Relaxed structures from a DFT study of gaseous Mo(OAc)2; name: bis(acetato)molybdenum

They can include metastable forms and fragments. An ion may have rearranged or come apart. Learned potentials proposed many of the starting structures.

The neutral form of Mo(OAc)2 (4 C, 6 H, 1 Mo and 4 O atoms, quintet), relaxed in ωB97X-D3(BJ):
15
pbc="F F F"
Mo 0 0 0
O -1.48 -1.528 -0.359
C -1.343 -1.389 -1.619
C -2.171 -2.187 -2.582
O -0.499 -0.528 -2.032
H -3.083 -1.612 -2.808
H -2.466 -3.143 -2.132
H -1.621 -2.341 -3.519
O 1.48 1.528 0.359
C 1.343 1.389 1.618
C 2.171 2.187 2.582
O 0.5 0.528 2.031
H 3.078 1.607 2.817
H 1.616 2.349 3.516
H 2.474 3.139 2.129

The cation of Mo(OAc)2 (4 C, 6 H, 1 Mo and 4 O atoms, charge +1, quartet), relaxed in ωB97X-D3(BJ):
15
pbc="F F F"
Mo -0.196 0.813 -0.52
O 0.003 -1.01 -1.312
C -1.253 -1.079 -1.652
C -1.823 -2.272 -2.313
O -1.925 -0.042 -1.331
H -1.064 -2.762 -2.937
H -2.716 -1.997 -2.889
H -2.121 -2.975 -1.517
O 1.513 1.761 0.225
C 1.157 1.456 1.413
C 1.937 1.785 2.625
O 0.041 0.788 1.465
H 2.715 1.01 2.734
H 1.294 1.771 3.514
H 2.439 2.753 2.495

The anion of Mo(OAc)2 (4 C, 6 H, 1 Mo and 4 O atoms, charge -1, sextet), relaxed in ωB97X-D3(BJ):
15
pbc="F F F"
Mo 0.58 -0.769 -0.076
O -2.309 -0.727 -0.701
C -1.758 -1.139 -1.731
C -2.586 -1.478 -2.969
O -0.491 -1.315 -1.863
H -2.397 -2.521 -3.266
H -3.658 -1.332 -2.775
H -2.269 -0.836 -3.806
O 1.426 1.915 0.81
C 1.756 1.152 1.729
C 2.415 1.702 2.992
O 1.577 -0.122 1.722
H 2.625 2.776 2.887
H 1.742 1.542 3.849
H 3.346 1.152 3.198
